Relaxed surfaces of Ca2CoRu3B4 (C2)

Miller indices refer to the conventional cell with roughly a = 6.2 Å, b = 10.1 Å, c = 5.5 Å, beta = 124.6°. A slab's termination, or an adsorbate's site, needn't be the most stable one. Unless it was free, the lattice is the bulk crystal's, which may come from another functional.

A (11-1) slab (8 B, 4 Ca, 2 Co and 6 Ru atoms), relaxed in RPBE with the first 10 atoms held:
20
Lattice="5.4926 0 0 -1.6938 5.648 0 0 0 23.1462" pbc="T T F"
Ca -0.744 4.502 6.456
B 5.06 1.353 6.879
Ru 1.99 5.572 6.857
Ru 1.068 2.277 7.852
B 2.523 3.847 7.859
Co 3.792 2.308 8.067
B 2.376 0.77 8.253
Ru 1.053 4.631 9.22
B -0.358 3.034 9.364
Ca 0 0.012 9.757
Ca 2.686 2.22 10.879
B 1.224 4.917 11.277
Ru -0.084 3.322 11.438
B 0.338 1.511 12.438
Ru 2.699 5.566 12.56
Co 1.615 0.012 12.738
B 4.052 4.061 12.914
B 3.019 0.94 13.702
Ru 4.473 2.325 13.845
Ca 1.687 3.387 14.217

A (11-1) slab (8 B, 4 Ca, 2 Co and 6 Ru atoms), relaxed in RPBE with the first 10 atoms held:
20
Lattice="5.4926 0 0 -1.6938 5.648 0 0 0 23.1462" pbc="T T F"
Ca 1.762 3.313 6.419
Ru 4.542 2.25 6.801
B 3.087 0.866 6.946
B 4.135 3.983 7.746
Co -0.001 5.585 7.925
Ru 2.772 5.49 8.082
B 0.413 1.434 8.2
Ru 0 3.243 9.206
B 1.317 4.892 9.409
Ca 2.746 2.186 9.757
Ca 0.065 0.028 10.912
B -0.232 2.958 11.332
Ru 1.125 4.547 11.412
B 2.47 0.694 12.389
Co 3.893 2.23 12.599
Ru 1.176 2.206 12.832
B 2.63 3.775 12.771
B -0.342 1.271 13.785
Ru 2.081 5.485 13.777
Ca -0.653 4.431 14.199

A (11-1) slab with H added as an adsorbate (16 B, 8 Ca, 4 Co, 1 H and 12 Ru atoms), relaxed in RPBE with the first 20 atoms held:
41
Lattice="3.7988 5.648 0 -7.1864 5.648 0 0 0 23.1462" pbc="T T F"
Ca -0.744 4.502 6.456
Ca -2.438 10.15 6.456
B -0.433 1.353 6.879
Ru -3.503 5.572 6.857
Ru 1.99 5.572 6.857
B -2.126 7.001 6.879
Ru 1.068 2.277 7.852
B -2.969 3.847 7.859
B 2.523 3.847 7.859
Ru -0.626 7.925 7.852
Co -1.701 2.308 8.067
Co -3.395 7.956 8.067
B -4.811 6.418 8.253
B 0.682 6.418 8.253
Ru -4.44 4.631 9.22
Ru 1.053 4.631 9.22
B -0.358 3.034 9.364
B -2.052 8.682 9.364
Ca 0 0.012 9.757
Ca -1.694 5.66 9.757
Ca -2.815 2.224 10.875
Ca -4.494 7.863 10.89
B -4.267 4.916 11.278
B 1.214 4.929 11.263
Ru -0.076 3.302 11.441
Ru -1.782 8.979 11.446
B 0.363 1.485 12.413
B -1.347 7.16 12.437
Ru 2.703 5.54 12.541
Ru -2.776 5.554 12.555
Co -5.553 5.653 12.75
Co -0.067 5.66 12.702
B -1.41 4.049 12.959
B -3.117 9.705 12.967
B 1.336 6.55 13.711
B -4.14 6.588 13.695
Ru -1.021 2.278 13.853
Ru -2.681 7.964 13.858
Ca -3.7 3.38 14.318
Ca 1.617 3.367 14.285
H -0.857 2.95 15.41

A (11-1) slab with H added as an adsorbate (16 B, 8 Ca, 4 Co, 1 H and 12 Ru atoms), relaxed in RPBE with the first 20 atoms held:
41
Lattice="3.7988 5.648 0 -7.1864 5.648 0 0 0 23.1462" pbc="T T F"
Ca -3.731 3.313 6.419
Ca 1.762 3.313 6.419
Ru -0.951 2.25 6.801
Ru -2.644 7.898 6.801
B -4.1 6.514 6.946
B 1.393 6.514 6.946
B -1.357 3.983 7.746
B -3.051 9.631 7.746
Co -5.494 5.585 7.925
Co -0.001 5.585 7.925
Ru -2.72 5.49 8.082
Ru 2.772 5.49 8.082
B 0.413 1.434 8.2
B -1.281 7.082 8.2
Ru 0 3.243 9.206
Ru -1.694 8.891 9.206
B -4.176 4.892 9.409
B 1.317 4.892 9.409
Ca -2.746 2.186 9.757
Ca -4.44 7.834 9.757
Ca -7.114 5.667 10.906
Ca -1.64 5.669 10.935
B -0.234 2.957 11.317
B -1.933 8.612 11.333
Ru -4.368 4.543 11.414
Ru 1.109 4.579 11.41
B -4.722 6.34 12.376
B 0.759 6.369 12.388
Co -1.61 2.253 12.594
Co -3.309 7.883 12.588
Ru 1.158 2.202 12.783
B -2.861 3.788 12.814
Ru -0.535 7.871 12.842
B -4.601 9.436 12.784
B -0.356 1.303 13.809
Ru -3.443 5.49 13.788
Ru 2.087 5.524 13.801
B -2.058 6.916 13.773
Ca -0.585 4.465 14.272
Ca -2.445 10.065 14.295
H 1.815 5.009 15.405

A (11-1) slab with CO added as an adsorbate (16 B, 1 C, 8 Ca, 4 Co, 1 O and 12 Ru atoms), relaxed in RPBE with the first 20 atoms held:
42
Lattice="3.7988 5.648 0 -7.1864 5.648 0 0 0 23.1462" pbc="T T F"
Ca -0.744 4.502 6.456
Ca -2.438 10.15 6.456
B -0.433 1.353 6.879
Ru -3.503 5.572 6.857
Ru 1.99 5.572 6.857
B -2.126 7.001 6.879
Ru 1.068 2.277 7.852
B -2.969 3.847 7.859
B 2.523 3.847 7.859
Ru -0.626 7.925 7.852
Co -1.701 2.308 8.067
Co -3.395 7.956 8.067
B -4.811 6.418 8.253
B 0.682 6.418 8.253
Ru -4.44 4.631 9.22
Ru 1.053 4.631 9.22
B -0.358 3.034 9.364
B -2.052 8.682 9.364
Ca 0 0.012 9.757
Ca -1.694 5.66 9.757
Ca -4.516 7.882 10.848
Ca -2.799 2.228 10.872
B -4.288 4.947 11.269
B 1.238 4.917 11.276
Ru -0.086 3.34 11.441
Ru -1.78 8.955 11.47
B 0.357 1.537 12.439
B -1.299 7.164 12.4
Ru -2.774 5.599 12.538
Ru 2.731 5.582 12.548
Co -5.547 5.687 12.711
Co -0.054 5.669 12.733
B -1.428 4.085 12.945
B -3.088 9.75 12.986
B -4.155 6.518 13.744
B 1.351 6.607 13.679
Ru -0.999 2.342 13.847
Ru -2.748 7.963 13.935
Ca -3.84 3.377 14.248
Ca 1.748 3.425 14.289
C -2.85 8.524 15.727
O -2.837 8.873 16.861
